Relaxed crystal structures

SrRu2O8 (I-4), relaxed in r2SCAN:
{"group": "I-4", "cell": {"a": 5.478, "c": 11.902}, "sites": [["Sr", "2b", 0, 0, 0.5], ["Ru", "2a", 0, 0, 0], ["Ru", "2c", 0, 0.5, 0.25], ["O", "8g", 0.2284, 0.1396, 0.0766], ["O", "8g", 0.8773, 0.7215, 0.3358]]}

Sr2Ru3O12 (I41/a), relaxed in r2SCAN:
{"group": "I4_1/a", "origin": 1, "cell": {"a": 5.414, "c": 36.442}, "sites": [["Sr", "8e", 0, 0, 0.1683], ["Ru", "4a", 0, 0, 0], ["Ru", "8e", 0, 0, 0.3357], ["O", "16f", 0.2237, 0.1234, 0.972], ["O", "16f", 0.2288, 0.1373, 0.3096], ["O", "16f", 0.1405, 0.7586, 0.3612]]}

SrRuO4 (I41/amd), relaxed in r2SCAN:
{"group": "I4_1/amd", "origin": 2, "cell": {"a": 7.677, "c": 6.76}, "sites": [["Sr", "4a", 0, 0.75, 0.125], ["Ru", "4b", 0, 0.25, 0.375], ["O", "16h", 0, 0.4293, 0.2106]]}

Sr3Ru4O16 (P-4), relaxed in r2SCAN:
{"group": "P-4", "cell": {"a": 5.4, "c": 12.126}, "sites": [["Sr", "1b", 0, 0, 0.5], ["Sr", "2g", 0, 0.5, 0.2464], ["Ru", "1a", 0, 0, 0], ["Ru", "2g", 0, 0.5, 0.7444], ["Ru", "1d", 0.5, 0.5, 0.5], ["O", "4h", 0.2238, 0.1241, 0.9156], ["O", "4h", 0.6368, 0.7688, 0.1779], ["O", "4h", 0.7417, 0.1398, 0.3326], ["O", "4h", 0.7382, 0.6369, 0.4198]]}

Sr3Ru4O16 (P-4), relaxed in r2SCAN+U:
{"group": "P-4", "cell": {"a": 5.397, "c": 12.136}, "sites": [["Sr", "1b", 0, 0, 0.5], ["Sr", "2g", 0, 0.5, 0.2465], ["Ru", "1a", 0, 0, 0], ["Ru", "2g", 0, 0.5, 0.7449], ["Ru", "1d", 0.5, 0.5, 0.5], ["O", "4h", 0.2228, 0.1251, 0.9151], ["O", "4h", 0.6365, 0.7678, 0.1777], ["O", "4h", 0.7418, 0.1392, 0.3326], ["O", "4h", 0.7388, 0.6363, 0.4197]]}

Sr2Ru3O12 (C2/c), relaxed in r2SCAN:
{"group": "C2/c", "cell": {"a": 7.681, "b": 12.16, "c": 12.046, "beta": 109.17}, "sites": [["Sr", "8f", 0.3298, 0.3749, 0.4117], ["Ru", "4e", 0, 0.1243, 0.25], ["Ru", "8f", 0.1655, 0.3749, 0.0758], ["O", "8f", 0.1574, 0.0418, 0.214], ["O", "8f", 0.1189, 0.2037, 0.3752], ["O", "8f", 0.2779, 0.3044, 0.204], ["O", "8f", 0.3354, 0.4511, 0.0411], ["O", "8f", 0.9957, 0.4496, 0.107], ["O", "8f", 0.0567, 0.2893, 0.9596]]}

Sr2Ru2O9 (P-1), relaxed in r2SCAN:
{"group": "P-1", "cell": {"a": 5.495, "b": 5.289, "c": 13.932, "alpha": 97.57, "beta": 96.37, "gamma": 88.89}, "sites": [["Sr", "2i", 0.093, 0.8744, 0.8343], ["Sr", "2i", 0.5293, 0.7871, 0.6091], ["Ru", "2i", 0.5993, 0.3623, 0.8254], ["Ru", "2i", 0.0292, 0.2881, 0.608], ["O", "2i", 0.8471, 0.5204, 0.8916], ["O", "2i", 0.3989, 0.2479, 0.8965], ["O", "2i", 0.7147, 0.0941, 0.754], ["O", "2i", 0.4364, 0.5937, 0.762], ["O", "2i", 0.1923, 0.0788, 0.682], ["O", "2i", 0.9151, 0.5557, 0.6804], ["O", "2i", 0.2487, 0.4028, 0.5398], ["O", "2i", 0.7755, 0.1241, 0.5393], ["O", "2i", 0.1065, 0.9505, 0.0163]]}

Sr3Ru3O13 (P-1), relaxed in r2SCAN:
{"group": "P-1", "cell": {"a": 5.452, "b": 5.322, "c": 19.803, "alpha": 87.51, "beta": 86.56, "gamma": 89.24}, "sites": [["Sr", "2i", 0.169, 0.9493, 0.8854], ["Sr", "2i", 0.7006, 0.9635, 0.7288], ["Sr", "2i", 0.7338, 0.4881, 0.5762], ["Ru", "2i", 0.68, 0.4411, 0.8789], ["Ru", "2i", 0.201, 0.4646, 0.7286], ["Ru", "2i", 0.2338, 0.9878, 0.5775], ["O", "2i", 0.9026, 0.5668, 0.9251], ["O", "2i", 0.4478, 0.2945, 0.9285], ["O", "2i", 0.826, 0.2075, 0.8291], ["O", "2i", 0.5438, 0.7008, 0.8356], ["O", "2i", 0.3338, 0.2229, 0.7795], ["O", "2i", 0.057, 0.7002, 0.7782], ["O", "2i", 0.452, 0.6077, 0.6807], ["O", "2i", 0.9774, 0.332, 0.6797], ["O", "2i", 0.9858, 0.8415, 0.6256], ["O", "2i", 0.4639, 0.1158, 0.6252], ["O", "2i", 0.1089, 0.2365, 0.5275], ["O", "2i", 0.3792, 0.7539, 0.5275], ["O", "2i", 0.1007, 0.946, 0.0117]]}

Sr3Ru3O13 (P-1), relaxed in r2SCAN:
{"group": "P-1", "cell": {"a": 5.323, "b": 5.411, "c": 19.066, "alpha": 94.44, "beta": 97.21, "gamma": 90.52}, "sites": [["Sr", "2i", 0.0362, 0.2728, 0.0809], ["Sr", "2i", 0.3264, 0.1053, 0.5914], ["Sr", "2i", 0.391, 0.6828, 0.7573], ["Ru", "2i", 0.1052, 0.8174, 0.2439], ["Ru", "2i", 0.18, 0.3764, 0.4053], ["Ru", "2i", 0.4641, 0.2267, 0.9201], ["O", "2i", 0.0311, 0.6236, 0.4436], ["O", "2i", 0.0364, 0.9512, 0.8082], ["O", "2i", 0.0987, 0.7662, 0.6486], ["O", "2i", 0.1378, 0.2817, 0.7102], ["O", "2i", 0.2141, 0.5722, 0.1898], ["O", "2i", 0.2423, 0.1068, 0.9714], ["O", "2i", 0.2574, 0.1032, 0.4495], ["O", "2i", 0.2694, 0.6227, 0.0286], ["O", "2i", 0.3082, 0.4514, 0.8684], ["O", "2i", 0.3505, 0.4801, 0.3383], ["O", "2i", 0.3723, 0.9656, 0.2939], ["O", "2i", 0.4319, 0.0309, 0.1309], ["O", "2i", 0.4912, 0.4899, 0.5351]]}

Sr3Ru3O13 (P-1), relaxed in r2SCAN:
{"group": "P-1", "cell": {"a": 5.476, "b": 5.186, "c": 18.975, "alpha": 97.76, "beta": 83.72, "gamma": 88.47}, "sites": [["Sr", "2i", 0.1423, 0.7002, 0.9075], ["Sr", "2i", 0.6897, 0.6012, 0.7427], ["Sr", "2i", 0.7173, 0.0374, 0.5819], ["Ru", "2i", 0.7059, 0.1908, 0.9016], ["Ru", "2i", 0.1674, 0.0842, 0.751], ["Ru", "2i", 0.2239, 0.5451, 0.5877], ["O", "2i", 0.6162, 0.4503, 0.994], ["O", "2i", 0.5264, 0.9514, 0.9311], ["O", "2i", 0.8557, 0.9696, 0.8205], ["O", "2i", 0.5613, 0.4229, 0.8581], ["O", "2i", 0.992, 0.2192, 0.9401], ["O", "2i", 0.3298, 0.8803, 0.7981], ["O", "2i", 0.0641, 0.4019, 0.7909], ["O", "2i", 0.4368, 0.1814, 0.6976], ["O", "2i", 1.0154, 0.9079, 0.6817], ["O", "2i", 0.9744, 0.4028, 0.6323], ["O", "2i", 0.4837, 0.6536, 0.6283], ["O", "2i", 0.119, 0.7548, 0.5309], ["O", "2i", 0.3606, 0.2676, 0.53]]}
